Relaxed structures: Ag(111) on YAlO3(100) (orthorhombic perovskite structure)

The metal film is strained to fit the substrate, and the learned potential PET-MAD placed it. DFT then relaxed the substrate's upper half and the film's two nearest planes, with the rest of the film rigid.

The substrate's slab alone (16 Al, 48 O and 16 Y atoms), relaxed in r2SCAN+rVV10:
80
Lattice="-7.3621 0 0 0 -10.337 0 0 0 30.3831" pbc="T T F"
O -7.245 -8.693 5.5
O -3.8 -8.693 5.5
O -7.245 -3.524 5.5
O -3.8 -3.524 5.5
Y -1.841 -7.895 6.146
Y -1.841 -2.727 6.146
O -5.522 -5.597 6.19
O -5.522 -0.428 6.19
O -1.841 -10.12 6.425
O -1.841 -4.952 6.425
Al -7.26 -10.21 6.499
Al -3.785 -10.21 6.499
Al -7.26 -5.041 6.499
Al -3.785 -5.041 6.499
Y -5.522 -7.782 6.552
Y -5.522 -2.613 6.552
O -3.39 -6.668 7.439
O -0.292 -6.668 7.439
O -3.39 -1.499 7.439
O -0.292 -1.499 7.439
O -7.042 -9.301 8.054
O -4.002 -9.301 8.054
O -7.042 -4.132 8.054
O -4.002 -4.132 8.054
Y -1.841 -5.284 8.748
Y -1.841 -0.115 8.748
O -5.522 -7.305 8.93
O -5.522 -2.137 8.93
Al -7.33 -7.74 9.038
Al -3.714 -7.74 9.038
Al -7.33 -2.571 9.038
Al -3.714 -2.571 9.038
O -1.841 -8.165 9.087
O -1.841 -2.997 9.087
Y -5.522 -10.284 9.427
Y -5.522 -5.116 9.427
O -3.358 -6.236 10.169
O -0.323 -6.236 10.169
O -3.358 -1.067 10.169
O -0.323 -1.067 10.169
O -7.044 -8.815 10.659
O -4 -8.815 10.659
O -7.044 -3.647 10.659
O -4 -3.647 10.659
Y -1.841 -7.703 11.377
Y -1.841 -2.535 11.377
O -5.522 -5.585 11.712
O -5.522 -0.417 11.712
Al -3.65 -10.327 11.772
Al -0.031 -10.327 11.772
Al -3.65 -5.158 11.772
Al -0.031 -5.158 11.772
O -1.841 -9.894 11.88
O -1.841 -4.726 11.88
Y -5.522 -7.869 12.069
Y -5.522 -2.7 12.069
O -3.361 -6.72 12.753
O -0.321 -6.72 12.753
O -3.361 -1.551 12.753
O -0.321 -1.551 12.753
O -7.068 -9.257 13.378
O -3.975 -9.257 13.378
O -7.068 -4.089 13.378
O -3.975 -4.089 13.378
Al -3.577 -7.628 14.31
Al -0.104 -7.628 14.31
Y -1.841 -5.199 14.257
Al -3.577 -2.459 14.31
Al -0.104 -2.459 14.31
Y -1.841 -0.03 14.257
O -5.522 -7.534 14.386
O -5.522 -2.365 14.386
O -1.841 -8.184 14.617
O -1.841 -3.015 14.617
Y -5.522 -5.312 14.677
Y -5.522 -0.143 14.677
O -3.562 -6.113 15.312
O -0.12 -6.113 15.312
O -3.562 -0.945 15.312
O -0.12 -0.945 15.312

The strained film alone (44 Ag atoms), relaxed in r2SCAN+rVV10:
44
Lattice="-7.3621 0 0 0 -10.337 0 0 0 30.3831" pbc="T T F"
Ag -0.381 -10.321 17.514
Ag -5.066 -9.381 17.514
Ag -2.389 -8.442 17.514
Ag -7.074 -7.502 17.514
Ag -4.396 -6.562 17.514
Ag -1.719 -5.623 17.514
Ag -6.404 -4.683 17.514
Ag -3.727 -3.743 17.514
Ag -1.05 -2.803 17.514
Ag -5.735 -1.864 17.514
Ag -3.058 -0.924 17.514
Ag -2.008 -10.029 19.902
Ag -6.693 -9.089 19.902
Ag -4.016 -8.15 19.902
Ag -1.338 -7.21 19.902
Ag -6.023 -6.27 19.902
Ag -3.346 -5.331 19.902
Ag -0.669 -4.391 19.902
Ag -5.354 -3.451 19.902
Ag -2.677 -2.511 19.902
Ag 0 -1.572 19.902
Ag -4.685 -0.632 19.902
Ag -3.635 -9.744 22.27
Ag -0.958 -8.805 22.27
Ag -5.643 -7.865 22.27
Ag -2.966 -6.925 22.27
Ag -0.289 -5.986 22.27
Ag -4.974 -5.046 22.27
Ag -2.297 -4.106 22.27
Ag -6.982 -3.166 22.27
Ag -4.304 -2.227 22.27
Ag -1.627 -1.287 22.27
Ag -6.312 -0.347 22.27
Ag -5.197 -9.431 24.623
Ag -2.52 -8.491 24.623
Ag -7.205 -7.552 24.623
Ag -4.528 -6.612 24.623
Ag -1.85 -5.672 24.623
Ag -6.535 -4.732 24.623
Ag -3.858 -3.793 24.623
Ag -1.181 -2.853 24.623
Ag -5.866 -1.913 24.623
Ag -3.189 -0.974 24.623
Ag -0.512 -0.034 24.623
